Relaxed surfaces of ScCrO3 (Pnma)

Miller indices refer to the conventional cell with roughly a = 5.4 Å, b = 7.4 Å, c = 5.0 Å. A slab's termination, or an adsorbate's site, needn't be the most stable one. Unless it was free, the lattice is the bulk crystal's, which may come from another functional.

A (121) slab (16 Cr, 48 O and 16 Sc atoms), relaxed in r2SCAN:
80
Lattice="7.3397 0 0 -0.48 10.4022 0 0 0 24.8921" pbc="T T F"
O 6.339 8.996 7.505
O 3.57 1.921 7.698
O 7.177 3.329 7.764
O 3.737 7.047 7.771
O 1.907 4.945 7.866
Sc 1.891 2.89 8.352
Sc 5.386 2.8 8.495
Cr 0.127 5.082 8.519
O 1.642 9.82 8.484
Cr -0.295 10.33 8.504
Cr 3.881 0.259 8.612
Sc 5.5 7.707 8.64
O 5.765 0.792 8.728
Cr 3.565 5.38 8.653
Sc 2.147 7.863 8.806
O 5.52 5.156 8.941
O 0.258 7.004 9.165
O 4.03 8.95 9.535
O 0.976 1.566 9.646
O 3.322 3.68 9.644
O 2.926 6.36 10.14
O 0.552 4.361 10.212
O 6.818 9.506 10.199
O 3.663 0.899 10.403
O 5.742 2.736 10.517
Sc 5.665 0.278 10.878
O 5.512 7.1 10.946
Sc 1.788 0.157 10.968
Cr -0.013 7.796 11.045
Sc 5.972 5.07 11.122
O 1.836 8.512 11.1
Cr 0.262 2.663 11.15
Cr 3.913 2.709 11.205
Cr 3.727 7.867 11.165
Sc 2.167 4.995 11.475
O 2.079 2.765 11.888
O 4.174 4.523 12.025
O 0.551 6.217 12.048
O 7.246 0.989 12.065
O 4.399 9.356 12.257
O 6.851 3.803 12.635
O 4.483 1.767 12.827
O 3.359 6.941 12.844
O -0.264 8.636 12.867
O 1.83 10.394 13.004
Sc 1.743 8.164 13.417
Cr 0.476 0.047 13.687
Cr 4.128 0.093 13.742
Cr 0.183 5.292 13.727
O 2.074 4.646 13.792
Cr 3.923 5.363 13.847
Sc 5.277 8.089 13.77
Sc 2.602 2.599 13.924
O 5.737 6.058 13.946
Sc 6.065 2.478 14.014
O 5.987 0.021 14.375
O 0.727 1.858 14.489
O 4.432 3.653 14.693
O 3.358 8.797 14.68
O 0.984 6.799 14.753
O 3.414 1.19 15.246
O 0.587 9.479 15.248
O -0.12 4.208 15.357
O 3.652 6.154 15.727
O 5.729 8.003 15.951
Sc 1.763 5.296 16.086
O 5.964 1.964 16.164
Cr 0.345 7.778 16.239
Cr 0.509 2.497 16.28
Sc 5.749 5.452 16.252
Cr 4.204 2.828 16.388
O 2.267 3.339 16.408
Cr 3.783 8.076 16.373
Sc 5.863 10.358 16.397
Sc 2.019 10.269 16.54
O 2.003 8.214 17.027
O 0.173 6.112 17.121
O 4.072 9.83 17.128
O 0.82 0.836 17.194
O 4.911 4.163 17.387

A (100) slab (8 Cr, 24 O and 8 Sc atoms), relaxed in r2SCAN:
40
Lattice="5.0174 0 0 0 7.3869 0 0 0 24.9847" pbc="T T F"
O 0.71 3.865 7.654
O 0.71 7.215 7.654
O 3.075 5.54 8.116
Sc 0.111 1.847 8.303
Cr 2.392 3.796 8.528
Cr 2.392 7.285 8.528
Sc 0 5.54 8.642
O 2.014 1.847 8.702
O 4.044 0.525 9.536
O 4.044 3.168 9.536
O 1.665 4.171 10.194
O 1.665 6.91 10.194
Sc 2.727 1.847 10.762
O 4.36 5.54 10.772
Cr 0.029 3.719 11.134
Cr 0.029 7.361 11.134
O 0.729 1.847 11.406
Sc 2.446 5.54 11.59
O 3.498 0.515 12.203
O 3.498 3.178 12.203
O 0.989 4.209 12.782
O 0.989 6.872 12.782
Sc 4.954 1.847 13.394
O 3.238 5.54 13.578
Cr 2.538 0.026 13.85
Cr 2.538 3.668 13.85
O 1.851 1.847 14.212
Sc 0.218 5.54 14.222
O 4.173 0.477 14.79
O 4.173 3.216 14.79
O 1.535 4.219 15.448
O 1.535 6.861 15.448
Sc 2.509 1.847 16.342
O 4.523 5.54 16.282
Cr 4.901 0.102 16.456
Cr 4.901 3.591 16.456
Sc 2.62 5.54 16.681
O 0.566 1.847 16.868
O 3.219 0.172 17.33
O 3.219 3.521 17.33

A (021) slab (16 Cr, 48 O and 16 Sc atoms), relaxed in r2SCAN:
80
Lattice="5.3569 0 0 0 12.4604 0 0 0 27.4619" pbc="T T F"
O 2.884 11.004 7.54
O 4.033 7.563 8.099
O 1.482 7.976 8.092
Sc 2.918 9.254 8.497
O 1.019 5.315 8.649
Cr 2.58 6.461 8.575
Cr 2.644 12.344 8.644
O 0.292 2.704 8.907
Sc 2.158 3.463 8.873
O 3.593 4.861 9.146
Sc 0.112 7.373 9.423
O 2.988 1.74 9.553
O 1.039 12.241 9.577
Cr 5.28 4.37 9.919
O 3.851 11.815 9.967
Sc 5.003 1.297 10.155
O 1.777 9.816 10.196
Cr 0.047 10.669 10.182
O 4.361 9.048 10.264
O 2.322 6.986 10.393
O 1.671 3.876 10.89
O 5.029 6.018 11.02
O 4.367 3.3 11.318
Cr 2.703 8.633 11.411
Cr 2.69 2.306 11.532
Sc 3.071 5.408 11.461
Sc 2.337 11.758 11.512
O 1.033 1.3 11.725
O 0.341 11.115 12.011
O 3.679 0.767 12.168
O 1.124 8.186 12.506
O 3.07 10.227 12.624
O 3.774 7.653 12.752
Sc 0.391 3.548 12.899
Cr 0.049 6.575 12.883
O 1.667 5.488 13.017
Cr 0.014 0.325 13.067
Sc 5.011 9.506 13.184
O 2.374 2.895 13.375
O 4.34 5.01 13.418
O 1.66 12.338 14.042
O 5.052 1.993 14.086
Sc 2.332 7.842 14.277
Cr 2.693 4.563 14.394
O 4.344 11.861 14.445
Sc 3.07 1.339 14.561
Cr 2.728 10.773 14.578
O 1.096 9.695 14.709
O 0.392 7.121 14.836
O 3.802 9.163 14.955
O 1.003 4.122 15.296
O 3.019 6.234 15.451
O 3.713 3.592 15.737
Cr 0.012 2.583 15.929
Sc 5.015 5.59 15.951
Sc 0.393 11.94 16
O 1.69 1.589 16.142
Cr 0.025 8.715 16.05
O 2.351 11.331 16.441
O 4.35 1.013 16.571
O 5 10.362 17.067
O 1.683 8.301 17.198
Sc 2.325 3.593 17.305
Cr 2.726 6.68 17.279
O 4.457 7.532 17.265
Cr 2.601 0.519 17.541
O 1.173 5.534 17.497
O 0.31 3.148 17.908
O 3.718 5.109 17.884
Sc 2.79 9.978 18.039
O 0.914 0.028 18.315
Sc 4.837 1.427 18.588
O 2.97 2.184 18.553
Cr 5.322 5.005 18.819
O 3.697 12.034 18.811
Cr 5.259 10.888 18.886
Sc 0.24 8.095 18.964
O 4.16 9.373 19.368
O 1.354 9.786 19.363
O 0.201 6.345 19.922

A (001) slab (12 Cr, 36 O and 12 Sc atoms), relaxed in r2SCAN:
60
Lattice="5.3569 0 0 0 7.3869 0 0 0 29.2957" pbc="T T F"
O 4.567 0.224 7.626
O 4.567 3.469 7.626
O 3.011 5.54 7.786
Sc 0.163 1.847 8.304
Cr 2.831 3.743 8.403
Sc 4.999 5.54 8.39
Cr 2.831 7.337 8.403
O 2.298 1.847 8.749
O 1.089 4.232 9.335
O 1.089 6.849 9.335
O 3.654 4.157 10.034
O 3.654 6.923 10.034
O 4.99 1.847 10.227
Sc 2.229 5.54 10.733
Cr 5.35 3.705 10.888
Cr 5.35 7.376 10.888
Sc 3.016 1.847 10.979
O 0.287 5.54 11.593
O 1.625 0.532 11.813
O 1.625 3.161 11.813
O 4.304 0.518 12.462
O 4.304 3.175 12.462
O 2.966 5.54 12.702
Sc 0.357 1.847 13.272
Cr 2.653 0.001 13.39
Cr 2.653 3.693 13.39
Sc 4.927 5.54 13.534
O 2.332 1.847 14.086
O 0.996 4.205 14.319
O 0.996 6.876 14.319
O 3.674 4.205 14.976
O 3.674 6.876 14.976
O 5.011 1.847 15.21
Sc 2.248 5.54 15.761
Cr 5.332 0.001 15.905
Cr 5.332 3.693 15.905
Sc 3.035 1.847 16.023
O 0.287 5.54 16.593
O 1.626 0.518 16.833
O 1.626 3.175 16.833
O 4.303 0.532 17.483
O 4.303 3.161 17.483
O 2.965 5.54 17.703
Sc 0.337 1.847 18.318
Cr 2.671 3.705 18.408
Cr 2.671 7.376 18.408
Sc 4.907 5.54 18.562
O 2.312 1.847 19.068
O 0.975 4.157 19.261
O 0.975 6.923 19.261
O 3.767 4.232 19.961
O 3.767 6.849 19.961
O 4.976 1.847 20.546
Cr 0.152 3.743 20.893
Sc 2.321 5.54 20.906
Cr 0.152 7.337 20.893
Sc 2.841 1.847 20.991
O 0.332 5.54 21.51
O 1.888 0.224 21.67
O 1.888 3.469 21.67
